Relaxed structures: Fm-3m Cu(100) on I4/mmm SnF4(001)

13 cells of Cu(100) on 5 of SnF4(001), with [05-1] along [120]; the film is strained by −0.1% and −0.1% in the plane and +0.2% along its normal. The learned potential PET-MAD placed the film on the substrate, for up to three pairs of terminations. DFT then relaxed up to 6 Å on each side of the interface, with the rest of the substrate held and the rest of the film rigid, and the same atoms of each slab alone.

The interface (Cu91F100Sn25), relaxed in r2SCAN+rVV10:
216
Lattice="4.0647 8.1294 0 -8.1294 4.0647 0 0 0 44.8" pbc="T T F"
F -4.076 4.065 6.593
F -0.011 4.065 6.593
F -4.076 8.13 6.593
F -0.011 8.13 6.593
F 4.053 8.13 6.593
F -0.002 2.03 8.455
F -6.101 4.061 8.456
Sn -4.068 4.061 8.47
F -2.037 4.061 8.456
Sn -0.004 4.061 8.47
F 2.028 4.061 8.456
F -4.066 6.095 8.455
F -0.002 6.095 8.455
Sn -4.068 8.126 8.47
F -2.037 8.126 8.456
Sn -0.004 8.126 8.47
F 2.028 8.126 8.456
Sn 4.061 8.126 8.47
F -4.066 10.159 8.455
F -0.002 10.159 8.455
F -0.004 0.003 10.361
F -4.069 4.067 10.361
F -0.004 4.067 10.361
F -4.069 8.132 10.361
F -0.004 8.132 10.361
F -2.034 2.034 10.493
F -6.099 6.099 10.493
F -2.034 6.099 10.493
F 2.03 6.099 10.493
F -2.034 10.163 10.493
F -4.065 2.032 12.385
Sn -2.032 2.032 12.385
F 0 2.032 12.385
F -6.097 4.065 12.385
F -2.032 4.065 12.385
F 2.032 4.065 12.385
Sn -6.097 6.097 12.385
F -4.065 6.097 12.385
Sn -2.032 6.097 12.385
F 0 6.097 12.385
Sn 2.032 6.097 12.385
F -2.032 8.129 12.385
F 2.032 8.129 12.385
F -4.065 10.162 12.385
Sn -2.032 10.162 12.385
F 0 0 14.288
F -2.032 2.032 14.285
F -4.065 4.065 14.288
F 0 4.065 14.288
F -6.097 6.097 14.285
F -2.032 6.097 14.285
F 2.032 6.097 14.285
F -4.065 8.129 14.288
F 0 8.129 14.288
F -2.032 10.162 14.285
Sn 0 0 16.188
F -4.065 2.032 16.188
F 0 2.032 16.188
F -6.097 4.065 16.188
Sn -4.065 4.065 16.188
F -2.032 4.065 16.188
Sn 0 4.065 16.188
F 2.032 4.065 16.188
F -4.065 6.097 16.188
F 0 6.097 16.188
Sn -4.065 8.129 16.188
F -2.032 8.129 16.188
Sn 0 8.129 16.188
F 2.032 8.129 16.188
F -4.065 10.162 16.188
F 0 0 18.088
F -2.032 2.032 18.091
F -4.065 4.065 18.088
F 0 4.065 18.088
F -6.097 6.097 18.091
F -2.032 6.097 18.091
F 2.032 6.097 18.091
F -4.065 8.129 18.088
F 0 8.129 18.088
F -2.032 10.162 18.091
F -4.065 2.032 19.991
Sn -2.032 2.032 19.991
F 0 2.032 19.991
F -6.097 4.065 19.991
F -2.032 4.065 19.991
F 2.032 4.065 19.991
Sn -6.097 6.097 19.991
F -4.065 6.097 19.991
Sn -2.032 6.097 19.991
F 0 6.097 19.991
Sn 2.032 6.097 19.991
F -2.032 8.129 19.991
F 2.032 8.129 19.991
F -4.065 10.162 19.991
Sn -2.032 10.162 19.991
F -4.027 4.086 21.836
F -0.015 4.069 21.848
F -4.041 8.106 21.817
F -0.007 8.1 21.83
F 4.061 8.128 21.775
F -2.04 2.028 21.898
F -6.102 6.1 21.897
F -2.041 6.102 21.898
F 2.039 6.095 21.898
F -2.038 10.171 21.896
Sn -8.122 4.068 23.677
Sn -4.053 4.071 23.744
Sn -4.054 8.133 23.724
Sn 0.009 8.13 23.739
F -4.048 2.034 23.844
Sn 0.011 4.065 23.758
F -6.082 8.117 23.836
F -4.043 10.167 23.849
F -0.018 2.026 23.93
F -6.095 4.091 23.868
F 2.042 8.114 23.904
F -2.022 4.072 24.019
F -4.045 6.103 23.996
F 0.004 6.103 23.987
F -2.027 8.124 23.962
F -4.04 12.162 25.649
F -4.136 3.954 25.732
F -4.146 8.203 25.71
F 0.028 8.238 25.734
F 0.155 4.058 25.752
Cu -1.146 2.12 27.745
Cu -4.581 3.056 27.669
Cu 1.058 3.342 27.672
Cu -2.37 4.313 27.726
Cu -5.812 5.264 27.744
Cu -0.196 5.561 27.701
Cu -3.614 6.483 27.726
Cu 1.999 6.792 27.745
Cu -1.449 7.732 27.703
Cu -4.88 8.696 27.668
Cu 0.772 8.994 27.667
Cu -2.674 9.931 27.745
Cu -3.935 12.122 27.692
Cu 0.592 1.648 29.444
Cu -2.862 2.578 29.432
Cu -6.283 3.525 29.444
Cu 1.536 5.073 29.429
Cu -1.901 6.027 29.441
Cu -5.353 6.978 29.433
Cu 0.28 7.274 29.442
Cu -3.157 8.214 29.447
Cu 2.466 8.524 29.444
Cu -0.956 9.468 29.429
Cu -4.408 10.399 29.444
Cu -0.654 3.836 29.45
Cu -4.098 4.771 29.454
Cu -1.129 2.116 31.23
Cu -4.565 3.053 31.228
Cu 1.062 3.367 31.229
Cu -2.376 4.303 31.225
Cu -5.816 5.246 31.231
Cu -0.184 5.555 31.225
Cu -3.628 6.495 31.225
Cu 2 6.803 31.23
Cu -1.436 7.747 31.225
Cu -4.877 8.682 31.227
Cu 0.75 8.992 31.227
Cu -2.686 9.932 31.231
Cu -3.94 12.121 31.224
Cu 0.594 1.647 33.013
Cu -2.845 2.585 33.013
Cu -6.285 3.523 33.013
Cu -0.656 3.836 33.013
Cu -4.096 4.774 33.013
Cu 1.532 5.086 33.013
Cu -1.907 6.024 33.013
Cu -5.346 6.962 33.013
Cu 0.282 7.275 33.013
Cu -3.158 8.213 33.013
Cu 2.47 8.526 33.013
Cu -0.969 9.464 33.013
Cu -4.408 10.402 33.013
Cu -1.125 2.117 34.77
Cu -4.565 3.055 34.77
Cu 1.063 3.368 34.77
Cu -2.376 4.306 34.77
Cu -5.815 5.244 34.77
Cu -0.187 5.557 34.77
Cu -3.627 6.495 34.77
Cu 2.001 6.807 34.77
Cu -1.438 7.745 34.77
Cu -4.877 8.683 34.77
Cu 0.751 8.996 34.77
Cu -2.689 9.934 34.77
Cu -3.939 12.123 34.77
Cu 0.592 1.647 36.55
Cu -2.847 2.584 36.55
Cu -6.286 3.522 36.55
Cu -0.658 3.835 36.55
Cu -4.098 4.773 36.55
Cu 1.53 5.086 36.55
Cu -1.909 6.024 36.55
Cu -5.348 6.962 36.55
Cu 0.28 7.275 36.55
Cu -3.16 8.213 36.55
Cu 2.468 8.525 36.55
Cu -0.971 9.463 36.55
Cu -4.41 10.401 36.55
Cu -1.128 2.115 38.271
Cu -4.568 3.053 38.271
Cu 1.06 3.366 38.271
Cu -2.379 4.304 38.271
Cu -5.818 5.242 38.271
Cu -0.19 5.555 38.271
Cu -3.63 6.493 38.271
Cu 1.998 6.805 38.271
Cu -1.441 7.744 38.271
Cu -4.88 8.681 38.271
Cu 0.748 8.994 38.271
Cu -2.692 9.932 38.271
Cu -3.942 12.121 38.271

The strained slab of Fm-3m Cu(100) alone (Cu91), relaxed in r2SCAN+rVV10:
91
Lattice="4.0647 8.1294 0 -8.1294 4.0647 0 0 0 24" pbc="T T F"
Cu -1.122 2.116 6.712
Cu -4.563 3.054 6.712
Cu 1.066 3.367 6.712
Cu -2.374 4.305 6.712
Cu -5.814 5.242 6.712
Cu -0.185 5.555 6.712
Cu -3.625 6.493 6.712
Cu 2.003 6.805 6.712
Cu -1.436 7.744 6.712
Cu -4.875 8.682 6.712
Cu 0.754 8.995 6.712
Cu -2.687 9.933 6.712
Cu -3.938 12.121 6.713
Cu 0.597 1.647 8.443
Cu -2.842 2.585 8.442
Cu -6.282 3.523 8.443
Cu -0.654 3.836 8.443
Cu -4.093 4.774 8.443
Cu 1.535 5.086 8.443
Cu -1.905 6.025 8.442
Cu -5.344 6.962 8.443
Cu 0.284 7.275 8.443
Cu -3.155 8.213 8.443
Cu 2.473 8.526 8.443
Cu -0.966 9.463 8.442
Cu -4.406 10.401 8.443
Cu -1.123 2.116 10.221
Cu -4.561 3.054 10.221
Cu 1.066 3.366 10.221
Cu -2.373 4.305 10.221
Cu -5.812 5.242 10.221
Cu -0.185 5.555 10.221
Cu -3.624 6.493 10.221
Cu 2.004 6.806 10.221
Cu -1.435 7.744 10.221
Cu -4.874 8.682 10.221
Cu 0.753 8.995 10.221
Cu -2.686 9.933 10.221
Cu -3.937 12.121 10.221
Cu 0.598 1.647 12.001
Cu -2.842 2.585 12.001
Cu -6.281 3.523 12.001
Cu -0.653 3.835 12.001
Cu -4.092 4.773 12.001
Cu 1.536 5.086 12.001
Cu -1.904 6.024 12.001
Cu -5.343 6.962 12.001
Cu 0.285 7.275 12.001
Cu -3.154 8.213 12.001
Cu 2.474 8.525 12.001
Cu -0.966 9.463 12.001
Cu -4.405 10.402 12.001
Cu -1.122 2.117 13.758
Cu -4.561 3.055 13.758
Cu 1.067 3.368 13.758
Cu -2.373 4.306 13.758
Cu -5.812 5.244 13.758
Cu -0.184 5.556 13.758
Cu -3.623 6.494 13.758
Cu 2.005 6.807 13.758
Cu -1.435 7.745 13.758
Cu -4.874 8.683 13.758
Cu 0.754 8.996 13.758
Cu -2.685 9.934 13.758
Cu -3.936 12.122 13.758
Cu 0.596 1.646 15.538
Cu -2.844 2.584 15.538
Cu -6.283 3.522 15.538
Cu -0.655 3.835 15.538
Cu -4.094 4.773 15.538
Cu 1.534 5.086 15.538
Cu -1.906 6.024 15.538
Cu -5.345 6.962 15.538
Cu 0.283 7.274 15.538
Cu -3.156 8.212 15.538
Cu 2.472 8.525 15.538
Cu -0.968 9.463 15.538
Cu -4.407 10.401 15.538
Cu -1.125 2.115 17.259
Cu -4.564 3.053 17.259
Cu 1.064 3.366 17.259
Cu -2.376 4.304 17.259
Cu -5.815 5.242 17.259
Cu -0.187 5.555 17.259
Cu -3.626 6.493 17.259
Cu 2.002 6.805 17.259
Cu -1.438 7.743 17.259
Cu -4.877 8.681 17.259
Cu 0.751 8.994 17.259
Cu -2.688 9.932 17.259
Cu -3.939 12.121 17.259
